Relaxed structures from a DFT study of these cases:
- MoO2Cl2 adsorbed on a full inhibitor layer of HCOOH (bound by HCOOH + OH* → CHO2* + H2O; 4.5 per nm²) on amorphous Al2O3 with 7.2 OH per nm²
- the reaction [CHO2]* + MoO2Cl2 → Cl* + [CHO2]MoO2Cl* at a full inhibitor layer of HCOOH (bound by HCOOH + OH* → CHO2* + H2O; 4.5 per nm²) on amorphous Al2O3 with 7.2 OH per nm²
- the reaction O-H* + MoO2Cl2 → O-MoO2Cl* + HCl at a full inhibitor layer of HCOOH (bound by HCOOH + OH* → CHO2* + H2O; 4.5 per nm²) on amorphous Al2O3 with 7.2 OH per nm²
- MoO2Cl2 adsorbed on a full inhibitor layer of HCOOH (bound by HCOOH + OH* → CHO2* + H2O; 4.5 per nm²), less one molecule per cell, on amorphous Al2O3 with 7.2 OH per nm²
- the reaction [CHO2]* + MoO2Cl2 → Cl* + [CHO2]MoO2Cl* at a full inhibitor layer of HCOOH (bound by HCOOH + OH* → CHO2* + H2O; 4.5 per nm²), less one molecule per cell, on amorphous Al2O3 with 7.2 OH per nm²
- the reaction O-H* + MoO2Cl2 → O-MoO2Cl* + HCl at a full inhibitor layer of HCOOH (bound by HCOOH + OH* → CHO2* + H2O; 4.5 per nm²), less one molecule per cell, on amorphous Al2O3 with 7.2 OH per nm²

They can include metastable forms and reference structures, such as a clean host or a free molecule. Learned potentials proposed many of the starting structures, and made any amorphous part.

A slab (Al36C5Cl2H14MoO68), relaxed in r2SCAN+rVV10 with the first 52 atoms held:
126
Lattice="10.3634 0 0 -0.0736 10.699 0 0 0 27.5" pbc="T T F"
H 0.559 4.656 6
H 9.607 0.713 6.199
H 5.632 10.403 6.731
O 0.467 5.129 6.829
O 9.748 10.666 6.761
H 9.216 6.821 7.071
O 5.081 10.394 7.52
H 5.85 3.325 7.611
H 1.074 0.032 7.696
O 8.667 6.339 7.703
O 9.895 2.857 7.856
O 7.309 9.059 7.923
O 7.394 1.112 8.008
O 5.21 2.731 8.013
O 2.407 3.369 8.13
Al 9.449 4.684 8.081
Al 1.776 5.05 8.104
O 2.843 6.349 8.106
Al 8.641 10.293 8.097
O 1.708 0.529 8.281
Al 1.059 2.227 8.485
Al 5.694 1.061 8.626
O 7.882 4.029 8.639
O 9.609 8.793 8.656
Al 8.473 2.212 8.85
Al 5.698 9.097 8.78
Al 8.071 7.672 8.858
O 3.776 9.044 9.201
Al 3.864 3.176 9.336
O 0.419 4.942 9.326
O 9.387 0.712 9.424
Al 3.141 7.388 9.432
O 4.031 1.361 9.509
O 6.329 7.542 9.528
Al 2.936 10.63 9.5
O 5.972 10.427 9.972
Al 6.879 4.149 10.114
O 0.801 2.328 10.245
O 5.134 4.168 10.174
Al 10.305 8.272 10.16
O 1.593 7.613 10.329
O 9.011 7.104 10.36
O 7.605 2.534 10.503
O 2.728 4.054 10.619
Al 0.226 0.58 10.739
O 4.096 6.629 10.674
Al 0.954 4.024 10.781
O 1.936 10.629 10.955
O 7.274 5.504 11.122
Al 5.875 6.843 11.183
O 9.971 9.604 11.252
Al 4.009 4.947 11.604
Al 5.892 10.106 11.636
Al 8.875 5.939 11.71
O 10.084 4.594 11.95
Al 7.993 1.834 12.106
Al 2.04 7.336 12.071
O 9.718 1.313 12.228
O 6.413 8.443 12.196
O 4.416 10.574 12.509
O 6.911 0.511 12.592
O 2.505 5.707 12.56
O 5.26 5.957 12.608
O 0.348 7.519 12.675
Al 2.574 10.5 12.651
O 4.34 3.616 12.926
Al 10.162 9.216 12.914
O 2.769 8.628 13.033
O 2.3 1.562 13.126
O 7.499 3.136 13.127
O 8.701 6.031 13.527
O 0.914 10.337 13.575
Al 0.458 1.34 13.685
Al 5.921 3.366 13.759
Al 9.827 4.451 13.804
Al 7.178 8.492 13.852
Al 5.487 0.235 14.005
O 8.926 8.683 14.033
Al 3.44 2.482 14.075
O 0.275 2.961 14.32
Al 2.361 5.468 14.292
Al 5.204 6.176 14.311
Al 10.097 7.125 14.409
O 5.146 1.884 14.505
O 0.662 5.591 14.548
O 3.585 6.667 14.84
O 6.599 7.14 14.786
O 6.752 9.962 14.785
O 6.027 4.717 14.911
Al 2.922 8.397 14.884
O 4.146 9.824 14.928
O 2.837 3.927 15.035
O 9.349 1.05 15.133
Al 7.612 5.578 15.172
O 1.128 8.099 15.174
O 8.75 4.229 15.254
O 2.712 1.405 15.621
H 2.176 3.682 15.715
Al 8.087 10.631 15.726
Al 9.504 2.736 15.805
H 4.313 9.882 15.88
O 9.15 6.846 15.99
H 1.015 8.067 16.175
O 3.209 8.516 16.767
O 7.058 0.8 16.905
C 2.878 1.419 16.854
O 8.77 9.48 16.958
O 7.581 5.881 17.11
C 8.627 6.553 17.115
O 8.238 2.663 17.219
H 3.623 2.101 17.298
Cl 0.694 3.317 17.353
C 7.297 1.901 17.49
O 2.238 0.663 17.642
O 1.249 8.025 17.729
C 2.451 8.32 17.779
C 9.522 9.885 17.898
O 9.991 0.371 17.976
H 9.113 6.881 18.035
H 6.612 2.192 18.293
H 9.822 9.16 18.659
H 2.938 8.434 18.758
Mo 1.062 1.175 19.337
Cl 2.878 2.404 20.028
O 10.184 2.013 20.102
O 1.127 10.419 20.166

A slab (Al36C4Cl2H14MoO67), relaxed in r2SCAN+rVV10 with the first 52 atoms held:
124
Lattice="10.3634 0 0 -0.0736 10.699 0 0 0 27.5" pbc="T T F"
H 0.559 4.656 6
H 9.607 0.713 6.199
H 5.632 10.403 6.731
O 0.467 5.129 6.829
O 9.748 10.666 6.761
H 9.216 6.821 7.071
O 5.081 10.394 7.52
H 5.85 3.325 7.611
H 1.074 0.032 7.696
O 8.667 6.339 7.703
O 9.895 2.857 7.856
O 7.309 9.059 7.923
O 7.394 1.112 8.008
O 5.21 2.731 8.013
O 2.407 3.369 8.13
Al 9.449 4.684 8.081
Al 1.776 5.05 8.104
O 2.843 6.349 8.106
Al 8.641 10.293 8.097
O 1.708 0.529 8.281
Al 1.059 2.227 8.485
Al 5.694 1.061 8.626
O 7.882 4.029 8.639
O 9.609 8.793 8.656
Al 8.473 2.212 8.85
Al 5.698 9.097 8.78
Al 8.071 7.672 8.858
O 3.776 9.044 9.201
Al 3.864 3.176 9.336
O 0.419 4.942 9.326
O 9.387 0.712 9.424
Al 3.141 7.388 9.432
O 4.031 1.361 9.509
O 6.329 7.542 9.528
Al 2.936 10.63 9.5
O 5.972 10.427 9.972
Al 6.879 4.149 10.114
O 0.801 2.328 10.245
O 5.134 4.168 10.174
Al 10.305 8.272 10.16
O 1.593 7.613 10.329
O 9.011 7.104 10.36
O 7.605 2.534 10.503
O 2.728 4.054 10.619
Al 0.226 0.58 10.739
O 4.096 6.629 10.674
Al 0.954 4.024 10.781
O 1.936 10.629 10.955
O 7.274 5.504 11.122
Al 5.875 6.843 11.183
O 9.971 9.604 11.252
Al 4.009 4.947 11.604
Al 5.922 10.119 11.638
Al 8.878 5.941 11.713
O 10.055 4.565 11.94
Al 8.05 1.812 12.104
Al 1.981 7.273 12.066
O 6.393 8.436 12.18
O 9.761 1.276 12.273
O 4.407 10.515 12.463
O 6.9 0.556 12.592
O 2.475 5.654 12.556
O 5.231 5.982 12.619
O 0.279 7.465 12.683
Al 2.562 10.397 12.705
O 4.509 3.588 12.762
Al 10.079 9.17 12.903
O 2.755 8.518 13.034
O 2.307 1.462 13.208
O 7.651 3.141 13.17
O 8.618 5.96 13.522
O 0.884 10.221 13.582
Al 3.506 2.555 13.746
Al 6.028 3.348 13.743
Al 0.453 1.215 13.842
Al 9.655 4.36 13.787
Al 7.072 8.464 13.852
Al 5.305 0.224 14.017
O 8.811 8.671 13.986
O 0.203 2.907 14.344
Al 2.263 5.416 14.288
Al 5.161 6.137 14.323
Al 9.991 7.039 14.437
O 5.063 1.91 14.462
O 0.562 5.501 14.521
H 1.617 3.362 14.757
O 2.586 3.721 14.757
O 6.505 7.141 14.843
O 6.514 9.916 14.77
O 3.624 10.123 14.786
O 6.038 4.694 14.877
O 3.514 6.571 14.867
Al 2.825 8.357 14.878
O 9.134 1.002 15.099
O 1.057 7.991 15.228
Al 7.628 5.635 15.268
O 8.706 4.198 15.365
H 3.197 10.637 15.494
Al 7.88 10.588 15.712
O 1.553 1.005 15.793
Al 9.385 2.64 15.823
O 8.951 6.784 15.94
H 1.032 7.818 16.215
H 8.66 7.649 16.295
O 3.276 8.509 16.684
C 1.342 1.656 16.836
O 8.516 9.292 16.773
O 6.912 0.822 16.894
O 0.403 2.491 17.015
O 7.033 5.427 17.204
O 8.154 2.632 17.313
C 7.199 1.862 17.55
H 2.022 1.523 17.689
C 2.664 8.081 17.727
O 1.516 7.631 17.768
C 9.314 9.604 17.781
O 9.602 0.037 18.151
H 9.778 8.724 18.249
H 6.543 2.113 18.391
Cl 10.06 5.02 18.653
Mo 7.87 5.346 18.697
H 3.252 8.152 18.657
O 7.102 4.206 19.65
Cl 7.534 7.307 19.718

A slab (Al36C4Cl2H14MoO67), relaxed in r2SCAN+rVV10 with the first 52 atoms held:
124
Lattice="10.3634 0 0 -0.0736 10.699 0 0 0 27.5" pbc="T T F"
H 0.559 4.656 6
H 9.607 0.713 6.199
H 5.632 10.403 6.731
O 0.467 5.129 6.829
O 9.748 10.666 6.761
H 9.216 6.821 7.071
O 5.081 10.394 7.52
H 5.85 3.325 7.611
H 1.074 0.032 7.696
O 8.667 6.339 7.703
O 9.895 2.857 7.856
O 7.309 9.059 7.923
O 7.394 1.112 8.008
O 5.21 2.731 8.013
O 2.407 3.369 8.13
Al 9.449 4.684 8.081
Al 1.776 5.05 8.104
O 2.843 6.349 8.106
Al 8.641 10.293 8.097
O 1.708 0.529 8.281
Al 1.059 2.227 8.485
Al 5.694 1.061 8.626
O 7.882 4.029 8.639
O 9.609 8.793 8.656
Al 8.473 2.212 8.85
Al 5.698 9.097 8.78
Al 8.071 7.672 8.858
O 3.776 9.044 9.201
Al 3.864 3.176 9.336
O 0.419 4.942 9.326
O 9.387 0.712 9.424
Al 3.141 7.388 9.432
O 4.031 1.361 9.509
O 6.329 7.542 9.528
Al 2.936 10.63 9.5
O 5.972 10.427 9.972
Al 6.879 4.149 10.114
O 0.801 2.328 10.245
O 5.134 4.168 10.174
Al 10.305 8.272 10.16
O 1.593 7.613 10.329
O 9.011 7.104 10.36
O 7.605 2.534 10.503
O 2.728 4.054 10.619
Al 0.226 0.58 10.739
O 4.096 6.629 10.674
Al 0.954 4.024 10.781
O 1.936 10.629 10.955
O 7.274 5.504 11.122
Al 5.875 6.843 11.183
O 9.971 9.604 11.252
Al 4.009 4.947 11.604
Al 5.926 10.118 11.64
Al 8.877 5.943 11.712
O 10.056 4.567 11.939
Al 8.049 1.813 12.102
Al 1.977 7.274 12.068
O 6.394 8.429 12.176
O 9.763 1.282 12.27
O 4.408 10.511 12.466
O 6.909 0.551 12.589
O 2.475 5.655 12.557
O 5.233 5.98 12.623
O 0.273 7.47 12.685
Al 2.562 10.395 12.703
O 4.508 3.591 12.765
Al 10.077 9.174 12.905
O 2.752 8.518 13.037
O 2.31 1.462 13.208
O 7.643 3.139 13.165
O 8.621 5.968 13.519
O 0.884 10.227 13.577
Al 3.507 2.555 13.747
Al 6.027 3.349 13.746
Al 0.457 1.22 13.831
Al 9.664 4.368 13.782
Al 7.069 8.446 13.848
Al 5.293 0.216 14.025
O 8.803 8.7 13.998
O 0.213 2.91 14.343
Al 2.266 5.416 14.289
Al 5.162 6.13 14.329
Al 9.993 7.039 14.44
O 5.061 1.906 14.462
O 0.566 5.504 14.518
H 1.625 3.363 14.766
O 2.593 3.723 14.762
O 6.504 9.899 14.754
O 3.619 10.122 14.794
O 6.036 4.687 14.895
O 3.514 6.572 14.868
O 6.506 7.13 14.852
Al 2.819 8.353 14.884
O 9.142 1.005 15.085
O 1.048 8.001 15.22
O 8.706 4.189 15.344
Al 7.63 5.629 15.29
H 3.18 10.64 15.493
Al 7.898 10.563 15.661
O 1.555 1.002 15.807
Al 9.392 2.641 15.807
O 8.953 6.786 15.93
H 0.989 7.908 16.218
H 8.672 7.633 16.327
O 3.248 8.501 16.694
O 6.887 0.849 16.781
O 8.498 9.307 16.788
C 1.311 1.626 16.859
O 0.361 2.45 17.034
O 7.13 5.363 17.242
O 8.067 2.677 17.297
C 7.088 1.899 17.436
H 1.968 1.477 17.727
C 2.584 8.17 17.741
O 1.399 7.83 17.78
C 9.197 9.665 17.854
O 9.424 0.114 18.209
H 6.336 2.161 18.186
O 9.703 4.789 18.165
H 9.636 8.81 18.383
Mo 8.117 4.996 18.606
H 3.164 8.219 18.677
Cl 8.103 6.882 19.815
Cl 7.349 3.561 20.186

A slab (Al36C4Cl2H14MoO67), relaxed in r2SCAN+rVV10 with the first 52 atoms held:
124
Lattice="10.3634 0 0 -0.0736 10.699 0 0 0 27.5" pbc="T T F"
H 0.559 4.656 6
H 9.607 0.713 6.199
H 5.632 10.403 6.731
O 0.467 5.129 6.829
O 9.748 10.666 6.761
H 9.216 6.821 7.071
O 5.081 10.394 7.52
H 5.85 3.325 7.611
H 1.074 0.032 7.696
O 8.667 6.339 7.703
O 9.895 2.857 7.856
O 7.309 9.059 7.923
O 7.394 1.112 8.008
O 5.21 2.731 8.013
O 2.407 3.369 8.13
Al 9.449 4.684 8.081
Al 1.776 5.05 8.104
O 2.843 6.349 8.106
Al 8.641 10.293 8.097
O 1.708 0.529 8.281
Al 1.059 2.227 8.485
Al 5.694 1.061 8.626
O 7.882 4.029 8.639
O 9.609 8.793 8.656
Al 8.473 2.212 8.85
Al 5.698 9.097 8.78
Al 8.071 7.672 8.858
O 3.776 9.044 9.201
Al 3.864 3.176 9.336
O 0.419 4.942 9.326
O 9.387 0.712 9.424
Al 3.141 7.388 9.432
O 4.031 1.361 9.509
O 6.329 7.542 9.528
Al 2.936 10.63 9.5
O 5.972 10.427 9.972
Al 6.879 4.149 10.114
O 0.801 2.328 10.245
O 5.134 4.168 10.174
Al 10.305 8.272 10.16
O 1.593 7.613 10.329
O 9.011 7.104 10.36
O 7.605 2.534 10.503
O 2.728 4.054 10.619
Al 0.226 0.58 10.739
O 4.096 6.629 10.674
Al 0.954 4.024 10.781
O 1.936 10.629 10.955
O 7.274 5.504 11.122
Al 5.875 6.843 11.183
O 9.971 9.604 11.252
Al 4.009 4.947 11.604
Al 5.912 10.132 11.645
Al 8.879 5.937 11.701
O 10.057 4.571 11.933
Al 8.065 1.803 12.102
Al 1.996 7.282 12.078
O 6.393 8.44 12.177
O 9.776 1.267 12.28
O 4.41 10.516 12.51
O 6.927 0.54 12.581
O 2.486 5.665 12.579
O 5.235 5.976 12.614
O 0.285 7.468 12.675
Al 2.558 10.401 12.681
O 4.512 3.566 12.753
Al 10.098 9.178 12.897
O 2.748 8.542 13.056
O 2.328 1.439 13.216
O 7.655 3.135 13.162
O 8.611 5.949 13.517
O 0.898 10.213 13.596
Al 6.026 3.308 13.726
Al 3.524 2.531 13.759
Al 9.68 4.358 13.772
Al 7.1 8.475 13.833
Al 0.472 1.207 13.879
O 8.842 8.646 13.978
Al 5.332 0.174 14.079
O 0.222 2.919 14.31
Al 2.262 5.433 14.324
Al 5.158 6.135 14.316
Al 9.965 7.059 14.41
O 5.085 1.883 14.463
O 0.546 5.525 14.513
H 1.613 3.367 14.698
O 2.588 3.724 14.727
O 6.532 7.126 14.802
O 6.634 9.924 14.786
O 6.028 4.672 14.85
O 3.532 6.596 14.869
Al 2.875 8.371 14.916
O 3.869 9.958 14.938
O 9.2 1.002 15.109
Al 7.611 5.539 15.175
O 1.057 7.978 15.224
O 8.72 4.181 15.351
O 1.526 1.081 15.743
Al 9.428 2.648 15.838
Al 7.984 10.566 15.757
O 8.891 6.836 15.925
H 3.811 10.28 15.905
H 1.041 7.754 16.165
C 1.456 1.809 16.743
O 2.979 8.35 16.804
O 8.856 9.342 16.816
O 7.045 0.74 16.976
O 0.53 2.68 16.954
O 6.971 5.753 17.178
O 8.265 2.577 17.32
Mo 7.758 7.278 17.367
O 6.501 8.397 17.436
O 3.722 10.37 17.439
H 2.232 1.735 17.513
H 1.139 4.336 17.492
C 7.329 1.806 17.599
Cl 1.768 5.473 17.64
C 9.826 9.765 17.634
C 3.343 9.221 17.677
O 10.029 0.204 17.993
H 0.128 8.951 17.958
H 6.685 2.06 18.446
H 3.291 8.869 18.718
Cl 8.771 7.218 19.379

A slab (Al36C4ClH13MoO67), relaxed in r2SCAN+rVV10 with the first 52 atoms held:
122
Lattice="10.3634 0 0 -0.0736 10.699 0 0 0 27.5" pbc="T T F"
H 0.559 4.656 6
H 9.607 0.713 6.199
H 5.632 10.403 6.731
O 0.467 5.129 6.829
O 9.748 10.666 6.761
H 9.216 6.821 7.071
O 5.081 10.394 7.52
H 5.85 3.325 7.611
H 1.074 0.032 7.696
O 8.667 6.339 7.703
O 9.895 2.857 7.856
O 7.309 9.059 7.923
O 7.394 1.112 8.008
O 5.21 2.731 8.013
O 2.407 3.369 8.13
Al 9.449 4.684 8.081
Al 1.776 5.05 8.104
O 2.843 6.349 8.106
Al 8.641 10.293 8.097
O 1.708 0.529 8.281
Al 1.059 2.227 8.485
Al 5.694 1.061 8.626
O 7.882 4.029 8.639
O 9.609 8.793 8.656
Al 8.473 2.212 8.85
Al 5.698 9.097 8.78
Al 8.071 7.672 8.858
O 3.776 9.044 9.201
Al 3.864 3.176 9.336
O 0.419 4.942 9.326
O 9.387 0.712 9.424
Al 3.141 7.388 9.432
O 4.031 1.361 9.509
O 6.329 7.542 9.528
Al 2.936 10.63 9.5
O 5.972 10.427 9.972
Al 6.879 4.149 10.114
O 0.801 2.328 10.245
O 5.134 4.168 10.174
Al 10.305 8.272 10.16
O 1.593 7.613 10.329
O 9.011 7.104 10.36
O 7.605 2.534 10.503
O 2.728 4.054 10.619
Al 0.226 0.58 10.739
O 4.096 6.629 10.674
Al 0.954 4.024 10.781
O 1.936 10.629 10.955
O 7.274 5.504 11.122
Al 5.875 6.843 11.183
O 9.971 9.604 11.252
Al 4.009 4.947 11.604
Al 5.91 10.133 11.645
Al 8.88 5.936 11.702
O 10.064 4.576 11.941
Al 8.067 1.804 12.105
Al 1.993 7.287 12.075
O 6.391 8.44 12.176
O 9.778 1.269 12.284
O 4.408 10.513 12.514
O 6.926 0.54 12.581
O 2.48 5.666 12.565
O 5.23 5.979 12.616
O 0.286 7.468 12.677
Al 2.554 10.405 12.679
O 4.505 3.571 12.762
Al 10.097 9.181 12.898
O 2.749 8.54 13.058
O 2.331 1.443 13.213
O 7.647 3.137 13.159
O 8.617 5.951 13.52
O 0.9 10.218 13.585
Al 6.022 3.306 13.728
Al 3.521 2.533 13.77
Al 9.689 4.363 13.783
Al 7.097 8.477 13.832
Al 0.48 1.209 13.9
O 8.839 8.644 13.974
Al 5.328 0.171 14.082
O 0.228 2.927 14.321
Al 2.263 5.425 14.297
Al 5.152 6.134 14.318
Al 9.961 7.066 14.412
O 5.083 1.881 14.467
O 0.556 5.538 14.538
H 1.614 3.369 14.727
O 2.59 3.73 14.742
O 6.528 7.126 14.801
O 6.631 9.923 14.786
O 6.025 4.673 14.852
O 3.519 6.585 14.875
Al 2.865 8.369 14.915
O 3.875 9.943 14.949
O 9.188 1.012 15.113
Al 7.609 5.539 15.169
O 1.038 8.012 15.209
O 8.72 4.187 15.35
O 1.512 1.056 15.72
Al 7.971 10.58 15.761
Al 9.426 2.656 15.855
O 8.885 6.841 15.929
H 3.824 10.259 15.916
H 0.979 7.939 16.169
C 1.416 1.759 16.747
O 2.94 8.338 16.808
O 8.847 9.353 16.815
O 7.018 0.749 16.969
O 0.502 2.618 16.972
O 6.954 5.757 17.181
O 8.226 2.595 17.312
Mo 7.742 7.28 17.364
O 6.487 8.4 17.435
H 2.179 1.644 17.526
O 3.735 10.336 17.455
C 7.293 1.821 17.587
C 3.327 9.197 17.686
C 9.773 9.792 17.674
H 0.102 8.997 17.993
O 9.919 0.222 18.073
H 6.639 2.076 18.427
H 3.266 8.84 18.726
Cl 8.757 7.219 19.378

A slab (Al36C4Cl2H14MoO67), relaxed in r2SCAN+rVV10 with the first 52 atoms held:
124
Lattice="10.3634 0 0 -0.0736 10.699 0 0 0 27.5" pbc="T T F"
H 0.559 4.656 6
H 9.607 0.713 6.199
H 5.632 10.403 6.731
O 0.467 5.129 6.829
O 9.748 10.666 6.761
H 9.216 6.821 7.071
O 5.081 10.394 7.52
H 5.85 3.325 7.611
H 1.074 0.032 7.696
O 8.667 6.339 7.703
O 9.895 2.857 7.856
O 7.309 9.059 7.923
O 7.394 1.112 8.008
O 5.21 2.731 8.013
O 2.407 3.369 8.13
Al 9.449 4.684 8.081
Al 1.776 5.05 8.104
O 2.843 6.349 8.106
Al 8.641 10.293 8.097
O 1.708 0.529 8.281
Al 1.059 2.227 8.485
Al 5.694 1.061 8.626
O 7.882 4.029 8.639
O 9.609 8.793 8.656
Al 8.473 2.212 8.85
Al 5.698 9.097 8.78
Al 8.071 7.672 8.858
O 3.776 9.044 9.201
Al 3.864 3.176 9.336
O 0.419 4.942 9.326
O 9.387 0.712 9.424
Al 3.141 7.388 9.432
O 4.031 1.361 9.509
O 6.329 7.542 9.528
Al 2.936 10.63 9.5
O 5.972 10.427 9.972
Al 6.879 4.149 10.114
O 0.801 2.328 10.245
O 5.134 4.168 10.174
Al 10.305 8.272 10.16
O 1.593 7.613 10.329
O 9.011 7.104 10.36
O 7.605 2.534 10.503
O 2.728 4.054 10.619
Al 0.226 0.58 10.739
O 4.096 6.629 10.674
Al 0.954 4.024 10.781
O 1.936 10.629 10.955
O 7.274 5.504 11.122
Al 5.875 6.843 11.183
O 9.971 9.604 11.252
Al 4.009 4.947 11.604
Al 8.881 5.931 11.692
Al 5.959 10.132 11.657
O 10.046 4.546 11.932
Al 8.071 1.828 12.083
Al 1.963 7.289 12.078
O 6.404 8.406 12.148
O 9.785 1.316 12.234
O 2.454 5.659 12.545
O 4.426 10.509 12.494
O 7.013 0.529 12.561
O 5.228 5.978 12.634
O 0.268 7.525 12.736
Al 2.562 10.39 12.699
O 4.536 3.582 12.757
Al 10.054 9.207 12.929
O 2.756 8.521 13.045
O 2.31 1.471 13.199
O 7.692 3.145 13.187
O 8.681 6.043 13.465
O 0.882 10.257 13.575
Al 0.45 1.257 13.748
Al 3.529 2.549 13.727
Al 6.051 3.33 13.761
Al 9.576 4.383 13.786
Al 7.021 8.349 13.825
Al 5.198 0.152 14.112
O 8.703 8.967 14.06
Al 2.272 5.391 14.275
O 5.06 1.875 14.446
O 0.201 2.923 14.352
Al 5.173 6.08 14.353
O 0.575 5.454 14.53
Al 10.021 6.959 14.464
O 2.609 3.705 14.747
O 6.417 9.806 14.695
H 1.647 3.356 14.761
O 3.549 10.114 14.831
O 6.008 4.628 14.937
O 3.504 6.555 14.855
O 6.506 7.075 14.88
Al 2.802 8.311 14.894
O 9.233 0.962 14.998
O 1.009 8.017 15.205
Al 8.031 10.369 15.306
O 8.673 4.174 15.401
H 3.081 10.648 15.5
Al 9.383 2.596 15.735
Al 7.519 5.569 15.677
O 1.677 1.068 15.888
O 8.947 6.776 15.91
H 0.871 8.27 16.166
O 6.874 0.816 16.474
H 8.73 7.545 16.454
O 3.184 8.445 16.709
O 8.517 9.408 16.784
C 1.335 1.541 16.964
O 0.287 2.303 17.123
C 7.09 1.727 17.268
O 8.197 2.402 17.28
Cl 6.823 5.548 17.739
C 2.415 8.601 17.719
O 1.184 8.732 17.68
H 1.898 1.351 17.884
C 8.961 9.744 17.94
H 6.35 2.015 18.021
O 9.257 0.205 18.302
H 9.141 8.914 18.63
H 2.932 8.62 18.69
Mo 9.382 2.308 19.094
O 9.6 3.962 19.164
O 8.016 2.025 20.03
Cl 0.802 1.586 20.318
